Relaxed point defects in Na3AuGa4Si8O24 (P2)

Each is one defect in a periodic cell, named by the atoms that it adds and removes. Nearby atoms may have rearranged, and its site needn't be the most stable one. Unless it was free, the lattice is the bulk crystal's, which may come from another functional.

Na in place of one O atom (Au2Ga8Na7O47Si16, charge +1), loosely relaxed in r2SCAN:
80
Lattice="-2.9289 0 -9.1439 5.2969 -8.7622 0.0043 -5.2969 -8.7622 -0.0043" pbc="T T T"
Na -2.844 -8.794 -9.091
Na 0.417 -5.351 -8.311
O -4.611 -3.361 -8.169
O -4.616 -11.952 -8.137
O -1.968 -10.757 -8.122
O -1.977 -1.922 -8.143
O -2.077 -4.79 -8.008
O -2.35 -13.566 -7.942
O 0.423 -9.379 -7.892
O -1.033 -7.115 -7.852
O -6.322 -7.043 -7.867
O -3.689 -6.938 -7.867
O -4.835 -9.248 -7.844
O 1.625 -7.106 -7.8
Si -2.339 -15.023 -7.297
Si 0.279 -7.928 -7.285
Si -4.984 -7.768 -7.272
Si -2.333 -6.22 -7.306
Si 0.656 -12.224 -6.511
Si -4.613 -12.109 -6.502
Si -1.955 -10.635 -6.476
Si -2.003 -1.82 -6.511
O 0.572 -4.907 -6.062
O -4.689 -4.963 -6.003
O -3.303 -2.67 -5.989
O -3.288 -11.405 -5.909
O -0.614 -11.374 -5.947
O -2.08 -9.146 -5.899
O 3.15 -9.124 -5.887
O -0.614 -2.505 -5.948
O -2.366 -15.167 -5.667
O 0.256 -7.745 -5.66
O -2.373 -6.4 -5.671
O -5.031 -7.664 -5.633
Ga 1.135 -6.275 -4.778
Ga -1.447 -16.652 -4.628
Na 1.196 -9.661 -4.63
Na -4.106 -9.549 -4.649
Ga -1.478 -7.885 -4.614
Ga -4.135 -6.117 -4.633
Au -1.479 -4.35 -4.6
Au -2.466 -13.55 -3.735
O -0.572 -15.054 -3.569
O 2.135 -7.748 -3.61
O -3.18 -7.648 -3.577
O -0.451 -6.309 -3.628
O -6.092 -9.061 -3.27
O -0.616 -8.949 -3.274
O -3.525 -4.853 -3.309
O 0.321 -2.587 -3.295
O 0.277 -11.401 -3.234
O -2.397 -10.758 -3.249
O -2.395 -2.437 -3.24
Si 1.638 -12.133 -2.712
Si -3.533 -11.813 -2.731
Si -0.904 -10.405 -2.68
Si -0.989 -1.781 -2.699
Si 2.113 -7.907 -1.983
Si -0.514 -6.215 -1.986
Si -0.579 -14.957 -1.92
Si -3.202 -7.718 -1.936
O 0.799 -7.05 -1.454
O 3.422 -7.087 -1.384
O -4.501 -6.872 -1.387
O -1.858 -6.936 -1.426
O -0.459 -4.75 -1.352
O 1.968 -9.336 -1.306
O -0.823 -13.526 -1.219
O -3.328 -9.137 -1.23
O 1.672 -12.094 -1.068
O -3.585 -11.844 -1.094
O -0.926 -10.627 -1.054
O -0.961 -1.97 -1.071
Na 1.967 -5.254 -0.961
Na -0.015 -0.048 -0.089
Ga -0.011 -12.186 -0.044
Ga 2.645 -10.607 -0.026
Ga -2.62 -10.425 -0.006
Na -2.642 -5.218 -0.046
Ga 0.024 -3.417 -0.014

Na in place of one O atom (Au2Ga8Na7O47Si16, charge +3), loosely relaxed in r2SCAN:
80
Lattice="-2.9289 0 -9.1439 5.2969 -8.7622 0.0043 -5.2969 -8.7622 -0.0043" pbc="T T T"
Ga -5.577 -10.438 -9.088
O -4.596 -3.306 -8.151
O -4.821 -12.116 -8.139
O -1.998 -10.678 -8.121
O -2.059 -1.862 -8.123
O -2.375 -13.537 -7.873
O -4.826 -9.194 -7.851
O 1.653 -7.183 -7.758
O -6.307 -6.978 -7.777
O -1.005 -7.019 -7.757
O -3.638 -6.83 -7.776
O 0.064 -9.336 -7.496
O -1.815 -4.661 -7.522
Si -2.372 -15.017 -7.241
Si -4.958 -7.723 -7.233
Si 0.291 -7.738 -7.098
Si -2.284 -6.231 -7.111
Si -0.382 -3.972 -6.885
Si -1.27 -10.093 -6.781
Si 0.677 -12.207 -6.496
Si -2.094 -1.736 -6.473
Na -2.998 -12.245 -6.111
O -0.69 -11.413 -6.008
O 0.514 -4.971 -6.02
O -0.802 -2.653 -5.993
O -4.605 -4.931 -5.944
O -3.415 -2.518 -5.931
O -2.092 -9.185 -5.777
O 3.169 -9.05 -5.843
O -2.417 -15.064 -5.597
O -4.991 -7.649 -5.595
O 0.275 -7.664 -5.482
O -2.337 -6.431 -5.509
Ga -1.441 -16.571 -4.585
Ga -4.067 -6.188 -4.561
Na -4.087 -9.519 -4.537
Ga 1.198 -6.151 -4.52
Na 1.284 -9.567 -4.372
Ga -1.436 -7.869 -4.446
Au -1.401 -4.366 -4.308
Au -1.263 -13.158 -4.237
O -0.45 -15.188 -3.497
O -3.131 -7.66 -3.47
O 2.162 -7.608 -3.493
O -0.46 -6.337 -3.437
O -6.107 -9.053 -3.298
O -3.517 -4.867 -3.271
O 1.79 -4.758 -3.328
O 0.258 -11.406 -3.216
O -2.43 -11.116 -3.246
O -0.74 -9.055 -3.152
O 0.271 -2.597 -3.232
O -2.456 -2.395 -3.174
Si 1.608 -12.153 -2.689
Si -3.666 -12.06 -2.678
Si -1.024 -1.741 -2.706
Si -1.012 -10.534 -2.625
Si -0.483 -15.02 -1.858
Si 2.164 -7.798 -1.87
Si -3.117 -7.76 -1.835
Si -0.463 -6.188 -1.797
O -0.77 -13.543 -1.313
O 1.916 -9.256 -1.257
O 3.564 -7.174 -1.29
O -1.746 -7.064 -1.264
O -4.388 -6.866 -1.277
O 0.935 -6.867 -1.275
O -3.317 -9.229 -1.243
O -0.616 -4.737 -1.134
O -1.035 -1.868 -1.053
O 1.603 -12.119 -1.043
O -3.658 -11.98 -1.044
O -0.995 -10.755 -0.996
Na 2.463 -5.281 -0.391
Ga 2.513 -10.675 -0.185
Na -5.302 -8.746 -0.141
Na -0.075 -8.746 -0.101
Ga -0.048 -3.267 -0.091
Ga -0.151 -12.313 -0.024
Na -2.682 -5.228 -0.016

Na in place of one O atom (Au2Ga8Na7O47Si16, charge -1), loosely relaxed in r2SCAN:
80
Lattice="-2.9289 0 -9.1439 5.2969 -8.7622 0.0043 -5.2969 -8.7622 -0.0043" pbc="T T T"
Ga -5.524 -10.446 -9.108
Na -8.166 -8.773 -9.075
Na -5.53 -5.237 -9.109
Na -2.852 -8.785 -9.002
Na 0.253 -5.304 -8.432
O -2.119 -13.492 -8.077
O -4.612 -11.913 -8.111
O -1.945 -10.733 -8.092
O -4.57 -3.33 -8.133
O -1.972 -1.928 -8.133
O -4.874 -9.085 -7.98
O -2.104 -4.812 -8.041
O 0.411 -9.34 -7.898
O -3.811 -6.811 -7.857
O -1.126 -7.134 -7.835
O 1.568 -7.059 -7.838
O -6.493 -6.97 -7.752
Si 0.251 -7.883 -7.301
Si -5.12 -7.67 -7.28
Si -2.409 -6.21 -7.281
Si -2.544 -14.779 -7.18
O -3.993 -13.809 -6.534
Si 0.724 -12.189 -6.474
Si -1.933 -1.75 -6.496
Si -4.641 -12.154 -6.43
Si -1.94 -10.649 -6.442
O -5.69 -10.796 -6.065
O -3.173 -2.723 -5.969
O -3.237 -11.454 -5.88
O -0.522 -11.277 -5.933
O -2.104 -9.161 -5.865
O 3.005 -9.072 -5.907
O -4.704 -4.908 -5.937
O 0.202 -7.707 -5.67
O -2.483 -6.454 -5.657
O -2.332 -15.148 -5.557
O -5.075 -7.659 -5.63
Au -0.96 -4.461 -5.118
Ga 0.882 -6.096 -4.878
Na 1.164 -9.654 -4.672
Na -4.167 -9.567 -4.724
Ga -1.523 -16.643 -4.637
Ga -1.52 -7.922 -4.56
Ga -4.16 -6.121 -4.597
Au -2.603 -13.647 -3.785
O 2.087 -7.799 -3.579
O -0.56 -15.062 -3.53
O -3.223 -7.721 -3.541
O -0.605 -6.466 -3.534
O -6.131 -9.059 -3.284
O -0.594 -9.028 -3.288
O -3.445 -4.908 -3.302
O -2.298 -2.52 -3.253
O 0.366 -11.444 -3.226
O -2.313 -10.856 -3.226
O 0.394 -2.518 -3.241
Si 1.739 -12.19 -2.719
Si -3.493 -11.845 -2.708
Si -0.832 -10.475 -2.668
Si -0.96 -1.779 -2.697
Si 2.06 -7.936 -1.977
Si -0.615 -14.978 -1.895
Si -3.267 -7.79 -1.907
Si -0.61 -6.292 -1.93
O 0.718 -7.126 -1.406
O 3.335 -7.051 -1.372
O -4.577 -6.968 -1.36
O 1.962 -9.357 -1.28
O -1.951 -6.995 -1.337
O -0.503 -4.805 -1.333
O -0.821 -13.538 -1.205
O -3.367 -9.231 -1.246
O 1.729 -12.09 -1.075
O -3.563 -11.902 -1.067
Na 1.838 -5.305 -1.055
O -0.941 -1.959 -1.058
O -0.875 -10.649 -1.039
Ga 0.017 -12.192 -0.025
Ga 2.655 -10.608 -0.014
Ga 0.03 -3.406 -0.015

Na in place of one O atom (Au2Ga8Na7O47Si16, charge -3), loosely relaxed in r2SCAN:
80
Lattice="-2.9289 0 -9.1439 5.2969 -8.7622 0.0043 -5.2969 -8.7622 -0.0043" pbc="T T T"
Na -2.829 -8.757 -9.119
Na 0.207 -5.389 -8.625
O -4.615 -11.927 -8.262
O -1.959 -10.766 -8.135
O -4.64 -3.414 -8.134
O -2.022 -1.965 -8.119
O -2.254 -13.569 -8.014
O 0.413 -9.376 -7.859
O -6.36 -7.075 -7.899
O 1.592 -7.113 -7.894
O -2.089 -4.781 -7.935
O -4.827 -9.263 -7.821
O -1.089 -7.15 -7.846
O -3.713 -6.933 -7.829
Si -2.394 -15.015 -7.346
Si 0.259 -7.902 -7.266
Si -5.026 -7.771 -7.285
Si -2.345 -6.223 -7.265
Si -4.622 -12.196 -6.632
Si 0.642 -12.272 -6.489
Si -1.954 -10.642 -6.496
O 0.7 -5.008 -6.511
Si -1.996 -1.924 -6.486
O -3.334 -11.388 -6.024
O -0.632 -11.403 -5.958
O -3.325 -2.719 -5.965
O -0.628 -2.665 -6.032
O -2.032 -9.159 -5.899
O -4.713 -4.992 -5.949
O -2.343 -15.2 -5.75
O -2.052 -0.475 -5.82
O 0.251 -7.715 -5.666
O -5.069 -7.682 -5.649
O -2.398 -6.406 -5.649
Na -4.018 -9.466 -4.925
Na 1.25 -9.643 -4.656
Ga 1.208 -5.985 -4.712
Ga -1.523 -16.593 -4.616
Ga -1.405 -7.843 -4.558
Ga -4.059 -6.145 -4.583
Au -2.229 -13.16 -3.799
O 2.076 -7.679 -3.702
O -0.486 -15.192 -3.583
Au -0.051 -4.088 -3.625
O -3.23 -7.751 -3.522
O -1.001 -6.406 -3.423
O 2.758 -11.144 -3.282
O -0.447 -8.983 -3.324
O -3.561 -4.898 -3.262
O 0.246 -11.453 -3.248
O -2.388 -10.478 -3.229
O -4.723 -10.187 -3.055
O 3.839 -8.99 -2.883
Si -3.652 -11.482 -2.814
Si 1.627 -12.164 -2.748
Si -0.865 -10.392 -2.707
Si -1.007 -1.898 -2.742
Si 2.327 -8.091 -2.128
Si -0.566 -14.956 -1.962
Si -3.245 -7.831 -1.884
Si -0.585 -6.448 -1.883
O 0.841 -7.172 -1.562
Na 1.862 -5.231 -1.561
O 3.383 -6.987 -1.404
O -4.513 -6.904 -1.373
O -0.743 -13.542 -1.222
O 1.934 -9.332 -1.175
O -1.867 -7.241 -1.212
O 1.667 -12.111 -1.091
O -3.632 -11.824 -1.144
O -0.903 -10.593 -1.078
O -3.441 -9.168 -1.054
O -0.576 -5.04 -1.065
O -1.026 -2.118 -1.056
Ga 0.004 -12.199 -0.086
Na 5.165 -8.882 -0.134
Na -2.674 -5.275 -0.104
Ga 2.649 -10.637 -0.025
Ga -2.639 -10.463 -0.001
Ga 0.007 -3.506 -0.043

Na in place of one O atom (Au2Ga8Na7O47Si16, charge -2, atomic moments summing to 0.8 μB), loosely relaxed in r2SCAN:
80
Lattice="-2.9289 0 -9.1439 5.2969 -8.7622 0.0043 -5.2969 -8.7622 -0.0043" pbc="T T T"
Ga -5.525 -10.459 -9.107
Na -5.495 -5.241 -9.103
Na -8.15 -8.767 -9.025
Na -2.856 -8.776 -9.023
Na 0.239 -5.301 -8.429
O -2.064 -13.487 -8.071
O -4.6 -11.909 -8.11
O -1.944 -10.719 -8.084
O -2.118 -4.83 -8.08
O -4.566 -3.32 -8.133
O -1.971 -1.95 -8.122
O -4.857 -9.099 -7.986
O 0.419 -9.328 -7.884
O -3.804 -6.823 -7.871
O -1.124 -7.133 -7.833
O 1.575 -7.052 -7.83
O -6.485 -6.986 -7.798
Si 0.261 -7.867 -7.278
Si -5.121 -7.679 -7.298
Si -2.411 -6.212 -7.284
Si -2.527 -14.766 -7.17
O -3.938 -13.778 -6.562
Si 0.721 -12.176 -6.474
Si -1.919 -1.759 -6.487
Si -4.639 -12.166 -6.427
Si -1.946 -10.64 -6.435
O -5.675 -10.779 -6.06
O -3.189 -2.697 -5.962
O -3.242 -11.44 -5.878
O -0.526 -11.269 -5.932
O -2.106 -9.154 -5.857
O 3.015 -9.067 -5.94
O -4.696 -4.896 -5.942
O -5.056 -7.67 -5.652
O 0.186 -7.692 -5.656
O -2.522 -6.468 -5.665
O -2.21 -15.121 -5.588
Au -1.005 -4.517 -5.223
Ga 0.885 -6.032 -4.806
Na -4.161 -9.579 -4.711
Na 1.162 -9.634 -4.698
Ga -1.51 -16.65 -4.649
Ga -4.181 -6.131 -4.595
Ga -1.535 -7.914 -4.541
Au -2.563 -13.625 -3.762
O 2.155 -7.927 -3.577
O -0.547 -15.111 -3.519
O -3.254 -7.741 -3.519
O -0.819 -6.43 -3.521
O -6.066 -9.103 -3.32
O -0.556 -9.002 -3.283
O -3.497 -4.9 -3.29
O 0.363 -11.417 -3.23
O -2.351 -10.723 -3.211
O 0.407 -2.596 -3.231
O -2.293 -2.531 -3.247
Si 1.727 -12.178 -2.719
Si -3.429 -11.849 -2.726
Si -0.836 -10.445 -2.674
Si -0.93 -1.809 -2.717
Si 2.054 -7.951 -1.99
Si -0.628 -14.979 -1.891
Si -3.294 -7.804 -1.886
Si -0.667 -6.298 -1.936
O 0.701 -7.115 -1.473
O 3.311 -7.042 -1.374
O -4.602 -6.981 -1.343
O -1.974 -7.03 -1.288
O -0.544 -4.818 -1.318
O -0.803 -13.557 -1.162
O 1.946 -9.338 -1.225
O -3.402 -9.237 -1.21
O 1.727 -12.079 -1.074
O -3.552 -11.899 -1.074
Na 1.823 -5.297 -1.115
O -0.935 -1.96 -1.068
O -0.876 -10.651 -1.048
Ga 0.028 -12.202 -0.011
Ga 2.662 -10.599 -0.003
Ga 0.036 -3.407 -0.033

Na in place of one Ga atom (Au2Ga7Na7O48Si16, charge -2), relaxed in r2SCAN:
80
Lattice="-2.9289 0 -9.1439 5.2969 -8.7622 0.0043 -5.2969 -8.7622 -0.0043" pbc="T T T"
Na -2.909 -8.739 -9.137
Ga -2.928 -3.461 -9.13
O -4.625 -11.96 -8.207
O 0.659 -12.056 -8.113
O -1.978 -10.698 -8.116
O -2.012 -1.886 -8.113
O -2.245 -13.523 -7.918
O 0.426 -9.254 -7.923
O -4.849 -9.227 -7.891
O -6.381 -7.076 -7.885
O -2.234 -4.72 -7.852
O -1.112 -7.064 -7.827
O 1.558 -6.968 -7.778
O -3.752 -6.895 -7.828
Si -2.372 -14.985 -7.259
Si -5.034 -7.767 -7.267
Si 0.241 -7.814 -7.24
Si -2.387 -6.193 -7.247
Si -4.672 -12.131 -6.578
Si 0.666 -12.152 -6.473
Si -2.013 -10.576 -6.48
Si -2.003 -1.773 -6.486
O 0.416 -4.865 -6.165
O -3.317 -11.428 -5.978
O -0.579 -2.396 -5.985
O -0.611 -11.252 -5.944
O 3.131 -9.082 -5.871
O -4.73 -4.87 -5.891
O -3.296 -2.625 -5.933
O -2.218 -9.14 -5.828
O -2.216 -15.146 -5.674
O 0.147 -7.855 -5.649
O -5.032 -7.679 -5.634
O -2.452 -6.403 -5.628
Ga -1.482 -16.61 -4.574
Au -1.642 -13.163 -4.604
Na -4.112 -9.614 -4.575
Na 1.187 -9.561 -4.571
Ga -1.442 -7.848 -4.575
Ga -4.112 -6.155 -4.575
Na 1.187 -6.159 -4.572
Au -1.274 -4.402 -4.538
O -0.472 -15.168 -3.517
O 2.225 -7.854 -3.493
O -3.19 -7.679 -3.517
O -0.709 -6.379 -3.474
O -6.007 -9.138 -3.321
O -0.755 -9.074 -3.268
O -3.496 -4.869 -3.26
O 0.367 -11.385 -3.215
O -2.353 -11.139 -3.162
O 0.387 -2.665 -3.171
O -2.318 -2.487 -3.204
O 1.967 -4.853 -2.992
Si 1.702 -12.151 -2.671
Si -0.923 -10.529 -2.661
Si -0.916 -1.813 -2.667
Si -3.55 -12.122 -2.577
Si -0.537 -14.954 -1.899
Si -3.188 -7.766 -1.885
Si 2.131 -7.813 -1.902
Si -0.554 -6.221 -1.888
O 0.817 -6.96 -1.367
O -0.694 -13.482 -1.294
O -3.375 -9.225 -1.258
O -1.84 -7.077 -1.267
O 3.484 -7.063 -1.316
O -4.468 -6.891 -1.322
O 1.944 -9.253 -1.218
O -0.684 -4.76 -1.229
O 1.71 -12.054 -1.032
O -0.914 -10.646 -1.034
O -0.949 -1.936 -1.031
O -3.599 -11.961 -0.948
Ga 0.001 -12.223 -0.017
Ga -2.647 -10.462 -0.004
Ga 2.649 -10.515 0.001
Na 5.28 -8.739 -0.005
Na -2.649 -5.224 -0.004
Na 2.648 -5.2 0.001

Na in place of one Ga atom (Au2Ga7Na7O48Si16, charge -1, atomic moments summing to 0.9 μB), relaxed in r2SCAN:
80
Lattice="-2.9289 0 -9.1439 5.2969 -8.7622 0.0043 -5.2969 -8.7622 -0.0043" pbc="T T T"
Na -2.935 -17.507 -9.137
Na -0.275 -5.225 -9.138
O -4.632 -12.01 -8.165
O 0.655 -12.079 -8.094
O -1.98 -10.707 -8.12
O -2 -1.921 -8.122
O -2.238 -13.528 -7.896
O 0.443 -9.254 -7.934
O -4.845 -9.246 -7.895
O -6.416 -7.118 -7.889
O -2.244 -4.739 -7.863
O -1.141 -7.091 -7.836
O -3.801 -6.876 -7.842
O 1.511 -6.917 -7.758
Si -2.378 -14.998 -7.263
Si -5.055 -7.789 -7.276
Si -2.414 -6.215 -7.276
Si 0.222 -7.823 -7.246
Si -4.683 -12.071 -6.53
Si 0.643 -12.106 -6.456
Si -2.013 -10.553 -6.484
Si -2.007 -1.764 -6.494
O -3.283 -11.454 -5.963
O 0.285 -4.753 -5.965
O -0.561 -2.303 -5.963
O -0.58 -11.14 -5.946
O 3.086 -9.069 -5.895
O -3.266 -2.67 -5.934
O -2.259 -9.118 -5.842
O -2.224 -15.15 -5.67
O 0.392 -13.543 -5.746
O 0.123 -7.853 -5.654
O -2.504 -6.412 -5.654
O -5.052 -7.676 -5.642
Ga -1.478 -16.642 -4.575
Au -1.559 -13.24 -4.571
Na -4.114 -9.609 -4.576
Na 1.186 -9.559 -4.573
Ga -1.45 -7.877 -4.571
Ga -4.111 -6.187 -4.571
Na 1.184 -6.194 -4.571
Au -1.355 -4.468 -4.576
O -0.425 -15.186 -3.489
O 2.245 -7.852 -3.49
O -3.174 -7.68 -3.509
O -0.707 -6.383 -3.478
O -3.337 -4.798 -3.382
O -5.974 -9.125 -3.31
O -3.197 -13.504 -3.208
O 0.345 -11.427 -3.214
O -2.36 -11.057 -3.186
O -0.711 -9.064 -3.249
O 0.362 -2.691 -3.183
O -2.338 -2.403 -3.202
Si 1.725 -12.116 -2.684
Si -0.913 -10.521 -2.654
Si -0.913 -1.799 -2.662
Si -3.532 -12.067 -2.627
Si -0.512 -14.981 -1.868
Si -3.17 -7.792 -1.874
Si 2.147 -7.824 -1.898
Si -0.552 -6.237 -1.885
O 0.858 -6.916 -1.389
O -0.68 -13.502 -1.286
O -3.38 -9.25 -1.257
O -1.808 -7.122 -1.261
O 3.507 -7.09 -1.305
O -4.424 -6.882 -1.306
O 1.928 -9.256 -1.213
O -0.694 -4.769 -1.248
O 1.715 -12.076 -1.045
O -3.586 -12.017 -0.992
O -0.924 -10.679 -1.027
O -0.945 -1.949 -1.026
Ga 0.007 -12.24 -0.006
Ga -2.646 -10.495 -0.004
Ga 2.649 -10.521 0
Na 0.009 -8.745 -0.007
Na -2.65 -5.24 -0.005
Ga -0.003 -3.481 0

Ga in place of one O atom (Au2Ga9Na6O47Si16, charge +1), loosely relaxed in r2SCAN:
80
Lattice="-2.9289 0 -9.1439 5.2969 -8.7622 0.0043 -5.2969 -8.7622 -0.0043" pbc="T T T"
Ga -0.293 -10.559 -9.132
Na -5.556 -5.191 -9.098
Ga -2.916 -3.449 -9.065
Na -2.885 -0.094 -9.064
Ga -5.51 -10.407 -9.038
Na -2.826 -8.736 -9.023
Na -0.214 -5.175 -9.034
O -4.569 -11.94 -8.185
O 0.678 -12.082 -8.081
O -1.976 -10.755 -8.083
O -2.243 -13.581 -8.005
O -1.946 -1.928 -7.992
O -6.406 -7.169 -7.927
O -1.179 -7.129 -7.88
O 1.532 -7.082 -7.921
O 0.361 -9.353 -7.829
O -3.793 -6.863 -7.838
O -2.19 -4.73 -7.84
O -4.791 -9.258 -7.743
Si -2.408 -15.053 -7.416
Si 0.187 -7.853 -7.354
Si -2.412 -6.202 -7.262
Si -5.044 -7.757 -7.243
Si -4.555 -12.297 -6.61
Si 0.667 -12.203 -6.451
Si -1.99 -10.64 -6.452
O 0.697 -5.115 -6.445
Si -1.945 -1.958 -6.374
O -3.263 -11.566 -5.902
O -0.609 -11.318 -5.885
O -4.796 -4.924 -5.895
O -0.599 -2.835 -5.87
O -3.284 -2.738 -5.86
O -2.346 -15.302 -5.795
O -2.197 -9.189 -5.818
O 0.156 -7.743 -5.702
O -1.959 -0.532 -5.696
O -5.06 -7.621 -5.611
O -2.437 -6.41 -5.639
Ga 1.22 -6.379 -5.026
Na -4.195 -9.556 -4.732
Na 1.169 -9.632 -4.683
Ga -1.437 -16.645 -4.563
Ga -1.571 -7.879 -4.566
Ga -4.084 -6.102 -4.576
Au -1.574 -13.159 -4.413
Au -0.976 -4.442 -4.394
O -0.56 -15.004 -3.578
O 2.134 -7.849 -3.619
O -3.266 -7.694 -3.513
O -0.911 -6.298 -3.468
Ga 1.49 -4.941 -3.365
O -0.684 -8.952 -3.271
O -3.478 -4.809 -3.296
O 0.428 -11.292 -3.199
O -2.234 -11.037 -3.179
O -2.251 -2.42 -3.181
O -4.852 -11.01 -3.126
O -6.119 -8.884 -3.066
Si 1.76 -12.096 -2.686
Si -0.814 -10.401 -2.621
Si -0.967 -1.624 -2.558
Si -3.543 -11.68 -2.448
Si 2.081 -7.822 -1.99
Si -0.596 -14.901 -1.92
Si -3.279 -7.779 -1.873
Si -0.685 -6.224 -1.848
O 0.76 -6.92 -1.531
O -4.587 -6.93 -1.355
O 3.31 -6.87 -1.447
O -0.716 -13.415 -1.337
O -3.365 -9.248 -1.234
O 1.976 -9.215 -1.221
O -1.948 -7.052 -1.239
O -0.649 -4.74 -1.233
O 1.744 -12.034 -1.039
O -0.866 -10.557 -1.003
O -3.552 -11.856 -0.852
O -0.943 -1.913 -0.948
Ga 0.032 -12.203 -0.06

Ga in place of one O atom (Au2Ga9Na6O47Si16, charge +3), loosely relaxed in r2SCAN:
80
Lattice="-2.9289 0 -9.1439 5.2969 -8.7622 0.0043 -5.2969 -8.7622 -0.0043" pbc="T T T"
Ga -5.582 -10.418 -9.107
Na -5.572 -5.221 -9.142
O -4.824 -12.127 -8.179
O -1.961 -10.737 -8.108
O -4.559 -3.302 -8.114
O -2.038 -1.839 -8.118
O -4.827 -9.164 -7.866
O -2.439 -13.517 -7.766
O 1.635 -7.185 -7.788
O -1.017 -6.965 -7.768
O -6.314 -6.95 -7.786
O -3.66 -6.772 -7.767
O 0.015 -9.296 -7.574
O -1.817 -4.623 -7.513
Si -2.396 -15.064 -7.228
Si -4.96 -7.7 -7.234
Si 0.263 -7.726 -7.125
Si -2.294 -6.196 -7.106
Si -0.374 -3.944 -6.902
Si -1.289 -10.082 -6.766
Si 0.745 -12.159 -6.457
Si -2.028 -1.721 -6.473
Ga -3.046 -12.354 -6.125
O 0.551 -4.97 -6.059
O -0.717 -2.612 -6.005
O -0.468 -11.194 -5.923
O -4.678 -4.875 -5.875
O -3.266 -2.598 -5.903
O -2.105 -9.088 -5.842
O 3.183 -9.041 -5.841
O -2.46 -15.142 -5.594
O -5 -7.63 -5.598
O 0.261 -7.658 -5.506
O -2.352 -6.376 -5.503
Na -4.083 -9.641 -4.682
Ga -1.427 -16.589 -4.557
Au -1.413 -13.113 -4.482
Ga -1.459 -7.876 -4.455
Ga -4.083 -6.179 -4.542
Ga 1.192 -6.212 -4.466
Na 1.252 -9.621 -4.423
Au -1.38 -4.356 -4.335
O -0.495 -15.116 -3.516
O -3.154 -7.675 -3.491
O 2.151 -7.665 -3.491
O -0.48 -6.36 -3.439
O -6.074 -9.069 -3.291
O 0.261 -11.46 -3.18
O -2.418 -11.165 -3.173
O -0.746 -9.092 -3.195
O -3.486 -4.887 -3.247
O 1.764 -4.847 -3.213
O 0.268 -2.642 -3.218
O -2.444 -2.408 -3.153
Si 1.626 -12.174 -2.666
Si -3.666 -12.101 -2.657
Si -1.007 -1.757 -2.697
Si -0.997 -10.559 -2.624
Si -0.505 -14.998 -1.874
Si -3.142 -7.761 -1.855
Si 2.152 -7.82 -1.865
Si -0.476 -6.2 -1.796
O -0.769 -13.531 -1.293
O 1.92 -9.276 -1.25
O 3.545 -7.162 -1.308
O -1.772 -7.065 -1.277
O -4.414 -6.866 -1.302
O 0.908 -6.907 -1.275
O -3.338 -9.223 -1.248
O -0.61 -4.754 -1.118
O 1.624 -12.14 -1.015
O -3.663 -11.98 -1.023
O -0.974 -10.723 -0.981
O -1.022 -1.876 -1.041
Na 2.446 -5.282 -0.408
Ga 2.54 -10.669 -0.166
Na -5.321 -8.746 -0.162
Na -0.06 -8.748 -0.083
Ga -0.034 -3.273 -0.078
Ga -0.144 -12.276 -0.044

Ga in place of one O atom (Au2Ga9Na6O47Si16, charge -1), loosely relaxed in r2SCAN:
80
Lattice="-2.9289 0 -9.1439 5.2969 -8.7622 0.0043 -5.2969 -8.7622 -0.0043" pbc="T T T"
Ga -0.218 -10.612 -9.093
Ga -5.518 -10.401 -9.122
Na -5.548 -5.215 -9.089
Ga -2.851 -3.485 -9.112
Na -2.934 -0.115 -9.078
Na -2.782 -8.784 -8.957
Na -0.17 -5.17 -9.021
O -4.562 -11.912 -8.242
O 0.69 -12.089 -8.071
O -1.924 -10.75 -8.083
O -2.21 -13.579 -8.004
O 1.548 -7.059 -7.958
O -1.969 -1.973 -8.02
O -6.369 -7.159 -7.939
O -1.148 -7.135 -7.864
O -4.803 -9.279 -7.782
O 0.416 -9.344 -7.784
O -3.763 -6.905 -7.828
O -2.156 -4.752 -7.835
Si -2.378 -15.061 -7.427
Si -5.03 -7.79 -7.252
Si 0.229 -7.833 -7.324
Si -2.396 -6.221 -7.254
Si -4.561 -12.197 -6.653
Si -1.964 -10.599 -6.451
O 0.757 -5.022 -6.535
Si 0.637 -12.233 -6.437
Si -1.98 -1.977 -6.401
O -3.351 -11.35 -5.986
O -0.62 -11.33 -5.888
O -4.802 -4.962 -5.917
O -0.641 -2.851 -5.912
O -3.31 -2.752 -5.857
O -2.348 -15.379 -5.831
O -2.093 -9.132 -5.829
O 0.217 -7.63 -5.695
O -1.987 -0.546 -5.736
O -5.043 -7.688 -5.623
O -2.453 -6.423 -5.633
Ga 1.268 -6.136 -5.083
Na 1.178 -9.58 -4.728
Na -4.08 -9.563 -4.58
Ga -4.128 -6.129 -4.567
Ga -1.422 -16.694 -4.537
Ga -1.508 -7.824 -4.536
Au -0.98 -4.491 -4.448
Au -1.899 -13.08 -4.239
O -0.509 -15.153 -3.56
O 2.219 -7.954 -3.534
O -3.252 -7.709 -3.482
O -1.016 -6.289 -3.414
O -0.534 -8.9 -3.319
O -3.55 -4.816 -3.299
O 0.415 -11.273 -3.199
O -5.978 -9.063 -3.158
O -2.235 -2.486 -3.18
O 0.486 -2.528 -3.174
O -2.341 -10.623 -3.067
Ga 1.466 -5.232 -3.028
Si 1.737 -12.106 -2.696
Si -3.358 -11.829 -2.586
Si -0.797 -10.314 -2.634
Si -0.868 -1.783 -2.606
Si -0.603 -14.91 -1.939
Si 2.084 -7.9 -1.93
Si -3.29 -7.759 -1.841
Si -0.644 -6.264 -1.816
O 0.661 -7.202 -1.409
O 3.296 -6.881 -1.426
O -0.705 -13.434 -1.319
O -4.594 -6.901 -1.324
O 2.095 -9.285 -1.153
O -1.947 -7.074 -1.215
O -3.447 -9.174 -1.126
O -0.708 -4.834 -1.075
O 1.748 -12.057 -1.046
O -0.81 -10.511 -1.015
O -0.882 -1.998 -0.977
O -3.485 -11.84 -0.939
Ga 0.056 -12.199 -0.072
